Relaxed crystal structures

NbSbO5 (Cc), relaxed in r2SCAN:
{"group": "Cc", "cell": {"a": 12.02, "b": 5.883, "c": 5.86, "beta": 108.25}, "sites": [["Sb", "4a", 0.142, 0.3836, 0.28], ["Nb", "4a", 0.8505, 0.625, 0.7343], ["O", "4a", -0.0081, 0.2284, 0.257], ["O", "4a", 0.0829, 0.3668, 0.9294], ["O", "4a", 0.8871, 0.6351, 0.074], ["O", "4a", 0.2441, 0.1227, 0.3496], ["O", "4a", 0.7429, 0.8875, 0.6698]]}

NbO(AsO4) (Pna21), relaxed in r2SCAN:
{"group": "Pna2_1", "cell": {"a": 11.646, "b": 6.798, "c": 5.427}, "sites": [["Nb", "4a", 0.0591, 0.1593, 0.25], ["As", "4a", 0.1541, 0.4685, 0.7709], ["O", "4a", 0.01, 0.0314, 0.9604], ["O", "4a", 0.1123, 0.3106, 0.5532], ["O", "4a", 0.1339, 0.3797, 0.0542], ["O", "4a", 0.2049, 0.0129, 0.2385], ["O", "4a", 0.9147, 0.3158, 0.2452]]}

NbO(AsO4) (Pnma), relaxed in r2SCAN:
{"group": "Pnma", "cell": {"a": 7.65, "b": 6.68, "c": 7.775}, "sites": [["Nb", "4c", 0.1523, 0.25, 0.2433], ["As", "4c", 0.8768, 0.25, 0.88], ["O", "4c", 0.6958, 0.25, 0.0049], ["O", "4c", 0.0606, 0.25, 0.9991], ["O", "8d", 0.1242, 0.5481, 0.2466], ["O", "4c", 0.3778, 0.25, 0.1886]]}

NbO(AsO4) (P-1), relaxed in r2SCAN:
{"group": "P-1", "cell": {"a": 4.664, "b": 5.232, "c": 6.61, "alpha": 102.99, "beta": 109, "gamma": 90.75}, "sites": [["Nb", "2i", 0.1271, 0.2213, 0.2491], ["As", "2i", 0.4044, 0.2862, 0.8036], ["O", "2i", 0.123, 0.262, 0.5376], ["O", "2i", 0.1453, 0.13, 0.9044], ["O", "2i", 0.2927, 0.6208, 0.9113], ["O", "2i", 0.3336, 0.5398, 0.2816], ["O", "2i", 0.4613, 0.0186, 0.2831]]}

NbO(AsO4) (P21/c), relaxed in r2SCAN:
{"group": "P2_1/c", "cell": {"a": 7.738, "b": 7.485, "c": 7.673, "beta": 120.18}, "sites": [["Nb", "4e", 0.7476, 0.2631, 0.0295], ["As", "4e", 0.7488, 0.8669, 0.2502], ["O", "4e", 0.7482, 0.3148, 0.2553], ["O", "4e", 0.9548, 0.7413, 0.345], ["O", "4e", 0.5502, 0.7322, 0.155], ["O", "4e", 0.7344, 0.999, 0.0646], ["O", "4e", 0.7582, 0.989, 0.44]]}
